Relaxed point defects in Si15N4C12 (I-43m)

Each is one defect in a periodic cell, named by the atoms that it adds and removes. Nearby atoms may have rearranged, and its site needn't be the most stable one. Unless it was free, the lattice is the bulk crystal's, which may come from another functional.

One N vacancy (C48N15Si60, net moment 0.4 μB), relaxed in r2SCAN:
123
Lattice="8.6331 8.6331 0 0 -8.6331 8.6331 8.6331 0 -8.6331" pbc="T T T"
Si 10.793 2.16 -8.573
Si 15.125 6.492 -8.589
C 11.892 3.259 -7.506
C 14.004 5.371 -7.524
N 16.073 7.44 -7.443
Si 10.793 0.06 -6.473
Si 8.693 2.16 -6.473
Si 17.214 6.488 -6.499
Si 15.121 8.581 -6.499
N 14.151 3.122 -5.511
N 11.755 5.518 -5.511
C 9.684 -1.053 -5.433
C 7.58 1.051 -5.433
C 11.892 1.127 -5.374
C 9.76 3.259 -5.374
C 16.158 5.375 -5.374
C 14.008 7.525 -5.374
Si 6.456 -2.177 -4.267
Si 8.633 0 -4.314
Si 10.813 2.18 -4.254
C 9.739 -3.26 -3.26
C 11.89 -1.108 -3.262
C 5.374 1.106 -3.26
C 14.004 1.109 -3.262
C 7.525 3.257 -3.262
C 16.158 3.259 -3.258
C 9.742 5.371 -3.262
C 11.892 7.525 -3.258
C 7.577 -1.056 -3.209
C 9.69 1.057 -3.21
N 11.755 3.122 -3.115
N 14.148 5.515 -3.118
Si 6.456 -4.267 -2.177
Si 4.366 -2.177 -2.177
Si 12.901 2.176 -2.174
Si 10.809 4.268 -2.174
Si 8.682 -2.139 -2.139
Si 6.494 0.049 -2.139
Si 10.772 -0.049 -2.138
Si 15.125 0.044 -2.141
Si 8.584 2.139 -2.138
Si 17.214 2.134 -2.145
Si 8.677 6.492 -2.141
Si 10.768 8.581 -2.145
N 9.83 -1.198 -1.198
N 7.435 1.197 -1.198
N 16.073 1.19 -1.193
N 9.823 7.44 -1.193
C 9.684 -5.433 -1.053
C 11.89 -3.262 -1.108
C 7.577 -3.209 -1.056
C 5.424 -1.056 -1.056
C 14.055 -1.059 -1.059
C 3.2 1.051 -1.053
C 11.841 1.056 -1.058
C 9.689 3.207 -1.058
C 5.371 3.257 -1.108
C 14.008 3.259 -1.108
C 7.574 5.422 -1.059
C 11.892 5.375 -1.108
Si 15.121 2.134 -0.052
Si 10.768 6.488 -0.052
Si 8.633 -4.314 0
Si 6.494 -2.139 0.049
Si 10.772 -2.138 -0.049
Si 4.319 0 0
Si 12.947 -0.001 -0.001
Si 6.495 2.139 -0.049
Si 10.771 2.138 0.049
Si 8.632 4.314 -0.001
Si 12.948 4.315 0
C 7.58 -5.433 1.051
C 5.374 -3.26 1.106
C 9.69 -3.21 1.057
C 3.2 -1.053 1.051
C 11.841 -1.058 1.056
C 5.423 1.057 1.057
C 14.057 1.055 1.055
C 7.575 3.207 1.056
C 11.892 3.259 1.107
C 9.688 5.424 1.055
N 7.435 -1.198 1.197
N 9.83 1.196 1.196
Si 8.584 -2.138 2.139
Si 6.495 -0.049 2.139
Si 10.771 0.049 2.138
Si 8.682 2.138 2.138
Si 4.363 -6.458 2.175
Si 6.453 -4.367 2.181
Si 2.175 -4.27 2.175
Si 10.813 -4.254 2.18
Si 4.266 -2.18 2.181
Si 12.901 -2.174 2.176
Si 4.379 2.18 2.18
Si 6.459 4.268 2.176
N 5.513 -5.516 3.117
N 3.117 -3.12 3.117
C 9.689 -1.058 3.207
C 7.575 1.056 3.207
C 7.525 -3.262 3.257
C 5.371 -1.108 3.257
C 11.892 1.107 3.259
C 9.74 3.259 3.259
Si 6.453 -6.452 4.266
Si 8.628 -4.316 4.317
Si 2.181 -2.18 4.266
Si 10.809 -2.174 4.268
Si 4.317 -0.005 4.317
Si 8.632 -0.001 4.314
Si 12.948 0 4.315
Si 6.459 2.176 4.268
Si 8.633 4.315 4.315
Si 2.175 -6.458 4.363
Si 6.454 -2.179 4.365
C 7.574 -1.059 5.422
C 9.688 1.055 5.424
N 3.117 -5.516 5.513
N 5.511 -3.122 5.511
Si 4.266 -6.452 6.453
Si 2.181 -4.367 6.453
Si 6.454 -4.268 6.454
Si 4.365 -2.179 6.454
Si 4.317 -4.316 8.628
